Relaxed point defects in Sb2SSe2 (Pnma)

Each is one defect in a periodic cell, named by the atoms that it adds and removes. Nearby atoms may have rearranged, and its site needn't be the most stable one. Unless it was free, the lattice is the bulk crystal's, which may come from another functional.

One S vacancy (S11Sb24Se24, charge +2), loosely relaxed in r2SCAN+rVV10:
59
Lattice="0 0 -11.4753 0 -11.8245 0 -12.0098 0 0" pbc="T T T"
Sb -4.302 -8.861 -11.154
Sb -4.3 -0.99 -11.15
Sb -4.287 -4.918 -11.148
Se -10.558 -8.887 -10.838
Se -10.535 -1.018 -10.821
Se -10.464 -4.944 -10.669
S -6.502 -8.857 -10.038
S -6.452 -4.944 -9.974
S -6.504 -1.004 -10.043
Sb -11.772 -10.869 -9.482
Sb -11.761 -6.902 -9.442
Sb -11.759 -2.991 -9.425
Se -3.501 -10.84 -9.31
Se -3.406 -6.916 -9.331
Se -3.432 -2.947 -9.327
Se -9.518 -10.848 -8
Se -9.572 -7.02 -7.874
Se -9.566 -2.881 -7.882
Sb -5.677 -10.83 -7.778
Sb -5.57 -6.842 -7.839
Sb -5.591 -2.957 -7.792
S -0.524 -4.924 -7.168
S -0.588 -8.939 -7.127
S -0.563 -0.892 -7.111
Se -4.48 -4.907 -6.37
Se -4.488 -0.94 -6.353
Se -4.5 -8.898 -6.345
Sb -10.301 -8.914 -6.217
Sb -10.279 -0.99 -6.205
Sb -10.396 -4.943 -5.943
Sb -2.182 -10.73 -5.687
Sb -1.731 -6.852 -5.397
Sb -1.707 -2.861 -5.411
Se -7.559 -6.966 -5.084
Se -7.556 -2.974 -5.088
Se -7.554 -10.88 -5.035
S -11.484 -6.831 -4.366
S -11.457 -3.005 -4.386
Sb -6.371 -8.904 -3.693
Se -2.334 -8.929 -3.673
Sb -6.423 -4.975 -3.731
Sb -6.356 -1.03 -3.719
Se -2.284 -0.83 -3.686
Se -2.502 -4.898 -3.594
Sb -0.284 -4.912 -2.197
Se -8.509 -8.878 -2.092
Se -8.548 -4.938 -2.115
Se -8.496 -1.01 -2.099
Sb -0.181 -8.923 -1.867
Sb -0.184 -0.914 -1.863
S -5.47 -10.845 -1.368
S -5.471 -6.885 -1.362
S -5.463 -2.991 -1.35
Se -1.459 -6.937 -0.754
Se -1.478 -2.89 -0.764
Se -1.545 -10.825 -0.612
Sb -7.673 -10.865 -0.28
Sb -7.693 -6.928 -0.311
Sb -7.695 -2.959 -0.317

One Se vacancy (S12Sb24Se23, charge +2), relaxed in r2SCAN+rVV10:
59
Lattice="0 0 -11.4753 0 -11.8245 0 -12.0098 0 0" pbc="T T T"
Sb -4.323 -4.918 -11.158
Sb -4.35 -0.988 -11.157
Sb -4.346 -8.85 -11.149
Se -10.534 -4.954 -10.731
Se -10.505 -0.931 -10.725
Se -10.473 -8.997 -10.646
S -6.537 -8.866 -10.059
S -6.533 -4.928 -10.061
S -6.542 -0.994 -10.064
Sb -0.119 -10.872 -9.93
Sb -11.739 -6.973 -9.387
Sb -11.756 -2.942 -9.428
Se -3.495 -10.836 -9.337
Se -3.469 -6.892 -9.339
Se -3.467 -2.956 -9.344
Se -9.511 -6.943 -7.898
Se -9.527 -2.929 -7.919
Sb -5.602 -6.867 -7.758
Sb -5.595 -2.938 -7.751
Sb -5.612 -10.811 -7.702
S -0.504 -8.918 -7.104
S -0.485 -4.923 -7.132
S -0.509 -0.91 -7.116
Se -4.439 -8.836 -6.358
Se -4.445 -4.905 -6.355
Se -4.439 -0.965 -6.361
Sb -10.181 -4.937 -6.235
Sb -10.39 -8.752 -5.899
Sb -10.383 -1.115 -5.95
Sb -1.695 -10.808 -5.42
Sb -1.676 -6.85 -5.443
Sb -1.681 -2.925 -5.449
Se -7.569 -10.87 -5.132
Se -7.555 -6.931 -5.101
Se -7.558 -2.985 -5.102
S -11.371 -6.969 -4.398
S -11.373 -2.853 -4.412
S -11.508 -10.819 -4.247
Sb -6.408 -8.917 -3.727
Sb -6.408 -4.958 -3.704
Sb -6.408 -0.999 -3.729
Se -2.462 -8.814 -3.587
Se -2.244 -4.899 -3.616
Se -2.465 -1.005 -3.591
Se -8.558 -8.88 -2.139
Sb -0.276 -8.789 -2.132
Se -8.544 -4.934 -2.122
Se -8.556 -0.996 -2.139
Sb -0.268 -1.025 -2.133
Sb -0.172 -4.915 -1.786
S -5.495 -10.845 -1.419
S -5.51 -6.901 -1.399
S -5.503 -2.959 -1.395
Se -1.532 -10.814 -0.791
Se -1.489 -6.868 -0.642
Se -1.483 -2.945 -0.642
Sb -7.707 -10.858 -0.344
Sb -7.71 -6.91 -0.312
Sb -7.703 -2.977 -0.302

One Se vacancy (S12Sb24Se23, charge -2), relaxed in r2SCAN+rVV10:
59
Lattice="0 0 -11.4753 0 -11.8245 0 -12.0098 0 0" pbc="T T T"
Sb -4.337 -8.863 -11.209
Sb -4.354 -4.871 -11.124
Sb -4.338 -1.026 -11.142
Se -10.461 -8.918 -10.753
Se -10.484 -4.948 -10.774
Se -10.527 -1.029 -10.738
S -6.594 -4.899 -10.078
S -6.506 -8.816 -10.032
S -6.533 -1.008 -10.006
Sb -11.63 -6.94 -9.417
Sb -11.621 -10.9 -9.289
Se -3.474 -10.846 -9.338
Se -3.49 -6.876 -9.31
Sb -11.7 -2.993 -9.345
Se -3.533 -2.945 -9.241
Sb -5.686 -10.8 -7.967
Se -9.475 -6.897 -7.86
Se -9.501 -2.951 -7.866
Se -9.396 -10.835 -7.789
Sb -5.627 -6.905 -7.759
Sb -5.772 -2.976 -7.685
S -0.493 -0.952 -7.153
S -0.434 -8.875 -7.088
S -0.498 -4.917 -7.101
Se -4.508 -8.913 -6.412
Se -4.462 -4.929 -6.351
Se -4.8 -0.872 -6.307
Sb -10.234 -8.78 -5.983
Sb -10.21 -4.837 -6.03
Sb -10.118 -0.886 -5.954
Sb -1.621 -10.885 -5.432
Sb -1.655 -6.898 -5.38
Sb -1.62 -2.956 -5.437
Se -7.591 -3.313 -5.224
Se -7.51 -7.124 -5.074
Sb -7.132 -0.303 -4.44
S -11.409 -10.855 -4.318
S -11.447 -6.911 -4.301
S -11.439 -2.968 -4.307
Sb -6.325 -5.081 -3.879
Sb -6.338 -9.226 -3.846
Se -2.444 -8.88 -3.585
Se -2.429 -4.924 -3.596
Se -2.465 -0.983 -3.605
Se -8.459 -8.94 -2.187
Se -8.484 -4.957 -2.187
Se -8.646 -0.88 -2.157
Sb -0.326 -8.837 -1.984
Sb -0.3 -4.885 -1.986
Sb -0.34 -0.951 -1.978
S -5.442 -2.932 -1.387
S -5.455 -10.856 -1.294
S -5.435 -6.892 -1.344
Se -1.525 -10.804 -0.628
Se -1.506 -6.864 -0.635
Se -1.533 -2.941 -0.641
Sb -7.744 -10.86 -0.374
Sb -7.681 -6.907 -0.375
Sb -7.684 -2.956 -0.44

One Se vacancy (S12Sb24Se23, charge -1, atomic moments summing to 0.5 μB), loosely relaxed in r2SCAN+rVV10:
59
Lattice="0 0 -11.4753 0 -11.8245 0 -12.0098 0 0" pbc="T T T"
Sb -4.305 -8.86 -11.169
Sb -4.316 -4.887 -11.085
Sb -4.304 -1.049 -11.109
Se -10.441 -8.891 -10.784
Se -10.475 -4.953 -10.788
Se -10.474 -1.036 -10.789
S -6.593 -4.892 -10.09
S -6.489 -8.843 -10.015
S -6.518 -1.009 -10.018
Sb -11.588 -10.878 -9.4
Sb -11.636 -6.931 -9.408
Sb -11.699 -2.989 -9.415
Se -3.453 -10.878 -9.28
Se -3.493 -6.881 -9.261
Se -3.545 -2.937 -9.199
Sb -5.692 -10.785 -7.989
Se -9.482 -6.902 -7.857
Se -9.529 -2.953 -7.876
Se -9.431 -10.843 -7.821
Sb -5.648 -6.914 -7.715
Sb -5.806 -2.976 -7.64
S -0.517 -0.966 -7.154
S -0.464 -8.872 -7.101
S -0.507 -4.913 -7.114
Se -4.534 -8.921 -6.392
Se -4.479 -4.924 -6.34
Se -4.864 -0.861 -6.218
Sb -10.267 -8.794 -6.005
Sb -10.234 -4.854 -6.036
Sb -10.284 -0.943 -6.04
Sb -1.686 -10.854 -5.385
Sb -1.652 -6.886 -5.411
Sb -1.669 -2.972 -5.421
Se -7.588 -3.267 -5.178
Se -7.496 -7.139 -5.064
Sb -7.222 -0.17 -4.554
S -11.47 -10.856 -4.318
S -11.451 -6.914 -4.322
S -11.462 -2.956 -4.342
Sb -6.316 -5.077 -3.89
Sb -6.265 -9.19 -3.743
Se -2.459 -8.861 -3.583
Se -2.43 -4.924 -3.591
Se -2.493 -0.986 -3.585
Se -8.441 -8.942 -2.184
Se -8.462 -4.978 -2.175
Se -8.495 -0.881 -2.229
Sb -0.325 -8.836 -1.993
Sb -0.302 -4.894 -1.974
Sb -0.34 -0.949 -2.008
S -5.372 -2.963 -1.364
S -5.415 -10.831 -1.303
S -5.387 -6.908 -1.314
Se -1.509 -10.805 -0.627
Se -1.514 -6.864 -0.636
Se -1.523 -2.935 -0.64
Sb -7.701 -10.88 -0.381
Sb -7.653 -6.912 -0.375
Sb -7.612 -3.003 -0.425

One Sb vacancy (S12Sb23Se24, charge -3), relaxed in r2SCAN+rVV10:
59
Lattice="0 0 -11.4753 0 -11.8245 0 -12.0098 0 0" pbc="T T T"
Sb -4.311 -8.838 -11.171
Sb -4.405 -4.923 -11.213
Sb -4.306 -0.988 -11.17
Se -10.321 -8.697 -11
Se -10.329 -1.214 -11.028
Se -10.502 -4.952 -10.793
S -6.571 -8.869 -10.122
S -6.564 -0.996 -10.13
S -6.547 -4.921 -10.015
Sb -11.598 -7.006 -9.572
Sb -11.602 -2.889 -9.576
Se -3.51 -2.931 -9.354
Se -3.542 -10.832 -9.349
Se -3.51 -6.91 -9.347
Se -9.706 -10.841 -7.928
Se -9.525 -6.923 -7.855
Se -9.521 -2.944 -7.878
Sb -5.705 -10.799 -7.764
Sb -5.663 -6.839 -7.788
Sb -5.653 -2.934 -7.78
S -0.571 -4.914 -7.073
S -0.568 -8.832 -7.014
S -0.575 -1.013 -7.013
Se -4.474 -8.848 -6.427
Se -4.455 -4.893 -6.435
Se -4.472 -0.928 -6.423
Sb -10.275 -0.901 -6.162
Sb -10.272 -8.986 -6.142
Sb -10.385 -4.944 -6.018
Sb -1.677 -6.943 -5.408
Sb -1.677 -2.865 -5.386
Sb -1.655 -10.81 -5.334
Se -7.449 -10.872 -5.055
Se -7.486 -6.938 -5.072
Se -7.472 -2.982 -5.074
S -11.427 -10.842 -4.312
S -11.513 -6.814 -4.257
S -11.518 -3.022 -4.232
Sb -6.255 -8.879 -3.734
Sb -6.24 -1.047 -3.734
Sb -6.396 -4.965 -3.6
Se -2.462 -8.861 -3.531
Se -2.589 -4.918 -3.545
Se -2.459 -0.945 -3.523
Se -8.459 -8.879 -2.202
Se -8.634 -4.937 -2.194
Sb -0.409 -4.905 -2.153
Se -8.453 -0.993 -2.212
Sb -0.281 -8.863 -1.869
Sb -0.272 -0.955 -1.873
S -5.478 -10.837 -1.41
S -5.504 -6.869 -1.411
S -5.501 -2.995 -1.425
Se -1.539 -6.913 -0.61
Se -1.534 -2.912 -0.62
Se -1.386 -10.822 -0.466
Sb -7.704 -10.859 -0.339
Sb -7.85 -6.989 -0.334
Sb -7.846 -2.895 -0.347

One Sb vacancy (S12Sb23Se24, charge -2, atomic moments summing to 0.7 μB), relaxed in r2SCAN+rVV10:
59
Lattice="0 0 -11.4753 0 -11.8245 0 -12.0098 0 0" pbc="T T T"
Sb -4.311 -8.842 -11.178
Sb -4.396 -4.921 -11.205
Sb -4.304 -0.979 -11.17
Se -10.349 -1.15 -10.969
Se -10.327 -8.718 -10.94
Se -10.487 -4.937 -10.784
S -6.56 -8.871 -10.126
S -6.557 -0.992 -10.129
S -6.537 -4.926 -10.009
Sb -11.63 -6.986 -9.576
Sb -11.635 -2.88 -9.581
Se -3.524 -10.829 -9.356
Se -3.503 -6.916 -9.355
Se -3.496 -2.929 -9.36
Se -9.678 -10.826 -7.951
Se -9.529 -6.928 -7.867
Se -9.534 -2.924 -7.883
Sb -5.677 -10.801 -7.766
Sb -5.647 -6.843 -7.784
Sb -5.634 -2.935 -7.78
S -0.585 -4.909 -7.08
S -0.595 -8.838 -7.032
S -0.593 -0.999 -7.028
Se -4.469 -8.853 -6.411
Se -4.449 -4.896 -6.429
Se -4.465 -0.929 -6.411
Sb -10.312 -8.956 -6.163
Sb -10.305 -0.888 -6.183
Sb -10.394 -4.931 -6.044
Sb -1.676 -6.927 -5.409
Sb -1.675 -2.87 -5.385
Sb -1.662 -10.815 -5.331
Se -7.483 -10.878 -5.067
Se -7.498 -6.944 -5.086
Se -7.489 -2.987 -5.087
S -11.432 -10.837 -4.298
S -11.489 -6.828 -4.28
S -11.495 -3.007 -4.245
Sb -6.285 -8.89 -3.739
Sb -6.275 -1.044 -3.74
Sb -6.399 -4.968 -3.617
Se -2.427 -8.857 -3.524
Se -2.565 -4.918 -3.537
Se -2.447 -0.956 -3.511
Se -8.485 -8.879 -2.193
Se -8.622 -4.938 -2.186
Se -8.474 -1 -2.193
Sb -0.385 -4.928 -2.147
Sb -0.285 -8.893 -1.85
Sb -0.288 -0.977 -1.872
S -5.486 -10.844 -1.422
S -5.5 -6.868 -1.414
S -5.504 -2.997 -1.426
Se -1.515 -6.913 -0.601
Se -1.517 -2.943 -0.613
Se -1.387 -10.843 -0.46
Sb -7.701 -10.859 -0.338
Sb -7.818 -6.985 -0.338
Sb -7.813 -2.906 -0.342

One interstitial S atom (S13Sb24Se24, charge -2), relaxed in r2SCAN+rVV10:
61
Lattice="0 0 -11.4753 0 -11.8245 0 -12.0098 0 0" pbc="T T T"
Sb -4.084 -8.862 -11.195
Sb -4.276 -4.945 -11.095
Sb -4.271 -0.949 -11.098
Se -10.508 -5.004 -10.864
Se -10.505 -1.058 -10.866
Se -10.53 -8.944 -10.75
S -6.4 -8.923 -10.427
S -6.556 -4.995 -10.184
S -6.563 -0.965 -10.202
Sb -11.868 -10.943 -9.578
Sb -11.875 -6.945 -9.572
Sb -11.729 -3.033 -9.58
Se -3.507 -10.819 -9.377
Se -3.542 -6.961 -9.37
Se -3.491 -2.96 -9.356
Se -9.728 -11.058 -7.943
Se -9.734 -6.778 -7.949
Se -9.614 -3.006 -7.915
S -7.629 -8.891 -7.637
Sb -5.9 -10.726 -7.47
Sb -5.94 -6.98 -7.463
Sb -5.587 -2.961 -7.537
S -0.554 -8.909 -7.203
S -0.654 -4.913 -7.091
S -0.654 -1.069 -7.08
Se -4.385 -8.837 -6.382
Sb -10.198 -8.918 -6.307
Se -4.314 -4.847 -6.311
Se -4.323 -1.087 -6.283
Sb -10.411 -4.926 -6.077
Sb -10.415 -1.087 -6.08
Sb -1.677 -10.862 -5.423
Sb -1.675 -6.911 -5.416
Sb -1.839 -2.975 -5.375
Se -7.501 -3.011 -5.181
Se -7.417 -10.972 -5.11
Se -7.432 -6.855 -5.095
S -11.476 -10.881 -4.354
S -11.467 -6.93 -4.36
S -11.551 -3.011 -4.292
Sb -6.269 -4.888 -3.705
Sb -6.255 -1.109 -3.721
Sb -6.282 -8.916 -3.623
Se -2.441 -8.898 -3.577
Se -2.483 -5.004 -3.54
Se -2.489 -0.967 -3.545
Se -8.53 -8.892 -2.28
Se -8.494 -1.051 -2.255
Se -8.494 -4.941 -2.243
Sb -0.255 -8.874 -2.091
Sb -0.255 -4.915 -2.12
Sb -0.259 -1.016 -2.12
S -5.463 -10.898 -1.632
S -5.449 -6.905 -1.607
S -5.457 -2.989 -1.438
Se -1.441 -10.854 -0.728
Se -1.437 -6.905 -0.717
Se -1.481 -2.97 -0.715
Sb -7.62 -10.876 -0.426
Sb -7.6 -6.941 -0.398
Sb -7.67 -2.991 -0.394

One interstitial S atom (S13Sb24Se24, charge -1, atomic moments summing to 0.7 μB), loosely relaxed in r2SCAN+rVV10:
61
Lattice="0 0 -11.4753 0 -11.8245 0 -12.0098 0 0" pbc="T T T"
Sb -4.117 -8.893 -11.274
Sb -4.325 -4.972 -11.154
Sb -4.336 -0.991 -11.179
Se -10.471 -4.985 -10.787
Se -10.479 -1.041 -10.796
Se -10.467 -8.924 -10.718
S -6.469 -8.934 -10.544
S -6.612 -4.981 -10.26
S -6.615 -1.031 -10.261
Sb -11.774 -10.918 -9.49
Sb -11.767 -6.933 -9.482
Sb -11.694 -3.016 -9.462
Se -3.562 -10.843 -9.436
Se -3.578 -6.981 -9.421
Se -3.506 -2.992 -9.409
S -7.437 -8.876 -8.143
Se -9.676 -10.984 -7.832
Se -9.673 -6.812 -7.815
Se -9.581 -2.982 -7.844
Sb -5.787 -10.815 -7.579
Sb -5.803 -6.941 -7.564
Sb -5.549 -2.972 -7.569
S -0.576 -8.886 -7.096
S -0.623 -4.897 -7.033
S -0.625 -1.051 -7.03
Se -4.374 -8.875 -6.414
Se -4.268 -4.824 -6.286
Se -4.29 -1.084 -6.304
Sb -10.337 -8.9 -6.093
Sb -10.389 -4.908 -5.999
Sb -10.398 -1.053 -6.017
Sb -1.697 -6.867 -5.351
Sb -1.706 -10.841 -5.342
Sb -1.793 -2.954 -5.304
Se -7.447 -10.907 -5.212
Se -7.446 -6.951 -5.192
Se -7.48 -3.026 -5.201
S -11.482 -10.845 -4.305
S -11.47 -6.924 -4.317
S -11.528 -2.996 -4.201
Sb -6.276 -4.948 -3.757
Sb -6.289 -1.08 -3.781
Sb -6.313 -8.928 -3.721
Se -2.447 -8.87 -3.523
Se -2.475 -4.98 -3.472
Se -2.493 -0.949 -3.484
Se -8.561 -8.93 -2.338
Se -8.541 -4.969 -2.332
Se -8.552 -1.051 -2.346
Sb -0.266 -8.856 -2.004
Sb -0.261 -4.892 -2.023
Sb -0.275 -1.002 -2.027
S -5.497 -10.936 -1.627
S -5.498 -6.92 -1.629
S -5.5 -3.014 -1.561
Se -1.437 -10.826 -0.633
Se -1.434 -6.895 -0.622
Se -1.471 -2.95 -0.638
Sb -7.709 -10.955 -0.516
Sb -7.705 -6.93 -0.517
Sb -7.699 -3.019 -0.46

One interstitial Se atom (S12Sb24Se25, charge -2), loosely relaxed in r2SCAN+rVV10:
61
Lattice="0 0 -11.4753 0 -11.8245 0 -12.0098 0 0" pbc="T T T"
Sb -4.087 -8.864 -11.308
Sb -4.307 -4.942 -11.133
Sb -4.302 -0.961 -11.142
Se -10.522 -4.957 -10.817
Se -10.519 -1.01 -10.826
Se -10.542 -8.891 -10.693
S -6.384 -8.918 -10.507
S -6.575 -4.986 -10.194
S -6.581 -0.956 -10.207
Sb -11.891 -10.893 -9.544
Sb -11.895 -6.898 -9.524
Sb -11.744 -2.981 -9.535
Se -3.525 -10.791 -9.431
Se -3.567 -6.979 -9.408
Se -3.495 -2.961 -9.373
Se -9.78 -11.048 -7.873
Se -9.779 -6.69 -7.867
Se -9.65 -2.956 -7.855
Se -7.688 -8.863 -7.819
Sb -5.807 -10.75 -7.558
Sb -5.843 -6.911 -7.552
Sb -5.569 -2.944 -7.574
S -0.585 -8.86 -7.154
S -0.698 -4.845 -7.017
S -0.698 -1.038 -7.007
Se -4.387 -8.821 -6.391
Sb -10.228 -8.87 -6.253
Se -4.292 -4.796 -6.287
Se -4.314 -1.081 -6.282
Sb -10.454 -4.859 -5.996
Sb -10.46 -1.052 -6.012
Sb -1.703 -10.802 -5.375
Sb -1.704 -6.842 -5.368
Sb -1.893 -2.92 -5.313
Se -7.423 -10.944 -5.17
Se -7.513 -2.996 -5.205
Se -7.427 -6.858 -5.15
S -11.505 -10.829 -4.294
S -11.494 -6.879 -4.307
S -11.598 -2.964 -4.209
Sb -6.284 -1.086 -3.755
Sb -6.306 -8.901 -3.722
Sb -6.284 -4.879 -3.736
Se -2.461 -8.844 -3.531
Se -2.514 -4.97 -3.475
Se -2.533 -0.903 -3.488
Se -8.539 -8.886 -2.315
Se -8.516 -4.934 -2.267
Se -8.52 -1.039 -2.277
Sb -0.265 -8.83 -2.063
Sb -0.275 -4.867 -2.07
Sb -0.285 -0.979 -2.089
S -5.452 -10.919 -1.635
S -5.454 -6.868 -1.627
S -5.474 -2.981 -1.446
Se -1.439 -10.803 -0.684
Se -1.442 -6.865 -0.665
Se -1.501 -2.923 -0.668
Sb -7.624 -10.864 -0.457
Sb -7.62 -6.947 -0.45
Sb -7.697 -2.984 -0.417

One interstitial Se atom (S12Sb24Se25, charge -1, atomic moments summing to 0.6 μB), relaxed in r2SCAN+rVV10:
61
Lattice="0 0 -11.4753 0 -11.8245 0 -12.0098 0 0" pbc="T T T"
Sb -4.06 -8.861 -11.307
Sb -4.333 -4.936 -11.158
Sb -4.336 -0.965 -11.168
Se -10.495 -4.958 -10.776
Se -10.505 -1.01 -10.789
Se -10.509 -8.891 -10.721
S -6.41 -8.923 -10.579
S -6.603 -4.969 -10.221
S -6.609 -0.981 -10.229
Sb -11.815 -10.887 -9.496
Sb -11.815 -6.904 -9.494
Sb -11.727 -2.985 -9.465
Se -3.546 -10.803 -9.424
Se -3.572 -6.96 -9.419
Se -3.508 -2.961 -9.39
Se -7.554 -8.828 -8.241
Se -9.732 -10.962 -7.812
Se -9.735 -6.768 -7.792
Se -9.62 -2.953 -7.832
Sb -5.751 -10.805 -7.597
Sb -5.766 -6.877 -7.576
Sb -5.562 -2.941 -7.577
S -0.627 -8.86 -7.082
S -0.66 -4.857 -7.013
S -0.659 -1.025 -7.017
Se -4.399 -8.842 -6.397
Se -4.272 -4.769 -6.262
Se -4.31 -1.06 -6.286
Sb -10.39 -8.866 -6.073
Sb -10.422 -4.865 -5.978
Sb -10.432 -1.029 -6.005
Sb -1.742 -10.815 -5.338
Sb -1.729 -6.834 -5.34
Sb -1.829 -2.926 -5.302
Se -7.463 -10.891 -5.209
Se -7.454 -6.912 -5.191
Se -7.511 -3 -5.201
S -11.518 -10.813 -4.292
S -11.503 -6.898 -4.299
S -11.557 -2.969 -4.191
Sb -6.296 -4.913 -3.764
Sb -6.308 -1.052 -3.782
Sb -6.329 -8.908 -3.734
Se -2.473 -8.841 -3.517
Se -2.495 -4.948 -3.457
Se -2.526 -0.921 -3.469
Se -8.569 -8.892 -2.326
Se -8.54 -4.943 -2.301
Se -8.553 -1.038 -2.313
Sb -0.28 -8.832 -2.016
Sb -0.273 -4.855 -2.021
Sb -0.298 -0.978 -2.031
S -5.49 -10.921 -1.635
S -5.477 -6.883 -1.623
S -5.496 -2.982 -1.507
Se -1.451 -10.803 -0.634
Se -1.446 -6.861 -0.627
Se -1.493 -2.922 -0.63
Sb -7.698 -10.912 -0.512
Sb -7.678 -6.915 -0.5
Sb -7.704 -2.996 -0.43

One interstitial Sb atom (S12Sb25Se24, charge +5), loosely relaxed in r2SCAN+rVV10:
61
Lattice="0 0 -11.4753 0 -11.8245 0 -12.0098 0 0" pbc="T T T"
Sb -4.313 -0.919 -11.26
Sb -4.351 -4.732 -10.994
Se -10.473 -4.998 -10.856
Se -10.439 -8.944 -10.812
Se -10.483 -1.073 -10.827
S -6.57 -0.932 -10.218
S -6.603 -4.897 -9.992
S -6.16 -8.706 -9.807
Sb -11.735 -3.044 -9.606
Sb -11.641 -10.899 -9.424
Sb -11.598 -6.98 -9.43
Se -3.582 -2.753 -9.354
Sb -3.745 -8.725 -9.315
Se -3.435 -11.258 -9.059
Se -3.537 -5.964 -8.396
Sb -5.842 -2.767 -7.89
Se -9.516 -10.926 -7.829
Se -9.5 -6.915 -7.806
Sb -6.192 -6.827 -7.751
Se -9.673 -3.013 -7.812
Sb -5.856 -10.946 -7.565
S -0.514 -8.896 -7.165
S -0.566 -5.022 -7.008
S -0.612 -0.975 -7.028
Se -4.517 -8.807 -6.669
Se -4.605 -4.753 -6.573
Se -4.551 -1.025 -6.276
Sb -10.333 -1.045 -6.054
Sb -10.352 -8.941 -6.017
Sb -10.326 -4.953 -5.96
Sb -1.655 -11.004 -5.457
Sb -1.619 -6.83 -5.46
Sb -1.754 -3.003 -5.287
Se -7.491 -10.921 -5.107
Se -7.539 -6.917 -5.092
Se -7.501 -3.041 -5.089
S -11.505 -6.98 -4.261
S -11.54 -10.817 -4.249
S -11.541 -3.029 -4.204
Sb -6.218 -1.074 -3.84
Sb -6.407 -8.893 -3.715
Sb -6.358 -4.967 -3.637
Se -2.603 -4.985 -3.581
Se -2.521 -1.003 -3.561
Se -2.671 -8.879 -3.419
Se -8.542 -8.851 -2.22
Se -8.475 -5.006 -2.093
Sb -0.437 -4.929 -2.071
Se -8.444 -0.966 -2.146
Sb -0.322 -8.87 -1.992
Sb -0.352 -0.992 -2.024
S -5.445 -10.789 -1.567
S -5.416 -6.898 -1.567
S -5.425 -3.063 -1.303
Sb -3.747 -8.797 -1.017
Se -1.51 -10.827 -0.56
Se -1.556 -2.96 -0.644
Se -1.569 -6.928 -0.525
Sb -7.69 -10.865 -0.436
Sb -7.621 -6.96 -0.364
Sb -7.725 -2.908 -0.275

One interstitial Sb atom (S12Sb25Se24, charge +3), loosely relaxed in r2SCAN+rVV10:
61
Lattice="0 0 -11.4753 0 -11.8245 0 -12.0098 0 0" pbc="T T T"
Sb -4.556 -8.853 -11.151
Sb -4.348 -4.889 -11.144
Sb -4.342 -0.983 -11.143
Se -10.657 -8.875 -10.79
Se -10.551 -4.981 -10.809
Se -10.485 -1.037 -10.81
Sb -1.278 -8.807 -10.663
S -6.571 -4.9 -10.084
S -6.561 -0.991 -10.073
S -6.672 -8.86 -9.981
Sb -11.748 -2.986 -9.546
Se -3.468 -2.941 -9.352
Se -3.532 -10.867 -9.34
Se -3.548 -6.826 -9.339
Sb -11.558 -11.067 -9.157
Sb -11.583 -6.731 -9.101
Se -9.485 -2.993 -7.944
Se -9.358 -10.869 -7.836
Se -9.361 -6.911 -7.829
Sb -5.643 -10.805 -7.713
Sb -5.647 -6.826 -7.691
Sb -5.591 -2.91 -7.728
S -0.4 -4.939 -7.167
S -0.365 -0.992 -7.17
S -0.413 -8.897 -7.149
Se -4.474 -8.817 -6.393
Se -4.442 -4.871 -6.335
Se -4.45 -0.947 -6.344
Sb -10.153 -4.881 -6.082
Sb -10.134 -1.095 -6.103
Sb -10.22 -8.899 -5.972
Sb -1.676 -10.887 -5.55
Sb -1.693 -6.875 -5.541
Sb -1.673 -2.962 -5.294
Se -7.527 -10.853 -5.085
Se -7.534 -6.908 -5.073
Se -7.513 -2.977 -5.079
S -11.466 -10.819 -4.375
S -11.473 -6.94 -4.396
S -11.407 -2.961 -4.295
Se -2.486 -8.887 -3.823
Sb -6.428 -8.885 -3.652
Sb -6.384 -4.941 -3.666
Sb -6.382 -1.009 -3.684
Se -2.395 -4.934 -3.602
Se -2.381 -0.969 -3.581
Sb -0.222 -8.859 -2.565
Se -8.606 -8.865 -2.13
Se -8.565 -4.922 -2.142
Se -8.558 -0.978 -2.145
Sb -0.19 -4.882 -2.021
Sb -0.158 -1.021 -2.05
S -5.563 -10.795 -1.36
S -5.572 -6.923 -1.372
S -5.526 -2.942 -1.424
Se -1.693 -6.951 -1.05
Se -1.642 -10.763 -0.992
Se -1.434 -2.936 -0.703
Sb -7.793 -10.88 -0.313
Sb -7.8 -6.859 -0.317
Sb -7.703 -2.957 -0.276

One interstitial Sb atom (S12Sb25Se24, charge +2, atomic moments summing to 0.6 μB), loosely relaxed in r2SCAN+rVV10:
61
Lattice="0 0 -11.4753 0 -11.8245 0 -12.0098 0 0" pbc="T T T"
Sb -4.573 -8.798 -11.18
Sb -4.381 -0.981 -11.178
Sb -4.35 -4.881 -11.148
Se -10.491 -4.937 -10.856
Se -10.664 -8.885 -10.831
Se -10.502 -1.026 -10.836
Sb -1.418 -9.332 -10.395
S -6.577 -4.896 -10.09
S -6.594 -0.989 -10.1
S -6.731 -8.844 -10.037
Sb -11.675 -2.991 -9.491
Se -3.617 -10.873 -9.351
Se -3.568 -6.861 -9.361
Se -3.495 -2.931 -9.366
Sb -11.578 -6.826 -9.333
Sb -11.423 -11.058 -9.065
Se -9.419 -6.917 -7.889
Se -9.464 -2.976 -7.928
Se -9.188 -10.829 -7.76
Sb -5.625 -2.89 -7.751
Sb -5.674 -6.824 -7.732
Sb -5.717 -10.783 -7.561
S -0.367 -8.928 -7.165
S -0.428 -4.909 -7.157
S -0.349 -0.972 -7.189
Se -4.456 -8.79 -6.392
Se -4.467 -4.867 -6.393
Se -4.436 -0.943 -6.36
Sb -10.184 -4.907 -6.127
Sb -10.189 -8.898 -5.977
Sb -10.16 -1.068 -6.013
Sb -1.616 -10.839 -5.504
Sb -1.667 -6.821 -5.507
Sb -1.639 -2.954 -5.405
Se -7.45 -10.853 -5.056
Se -7.532 -6.912 -5.09
Se -7.495 -2.956 -5.092
S -11.411 -10.833 -4.377
S -11.465 -6.925 -4.374
S -11.394 -2.928 -4.374
Se -2.466 -8.841 -3.775
Sb -6.387 -4.944 -3.7
Se -2.402 -4.888 -3.661
Sb -6.389 -8.844 -3.631
Sb -6.328 -1.035 -3.641
Se -2.386 -0.975 -3.619
Sb -0.278 -8.724 -2.365
Se -8.565 -4.918 -2.186
Se -8.543 -0.983 -2.177
Se -8.594 -8.868 -2.148
Sb -0.217 -1.07 -2.06
Sb -0.255 -4.882 -2.005
S -5.581 -10.813 -1.394
S -5.588 -6.894 -1.396
S -5.527 -2.954 -1.426
Se -1.694 -10.801 -1.042
Se -1.556 -6.883 -0.838
Se -1.497 -2.944 -0.687
Sb -7.799 -10.87 -0.309
Sb -7.825 -6.874 -0.325
Sb -7.734 -2.956 -0.316
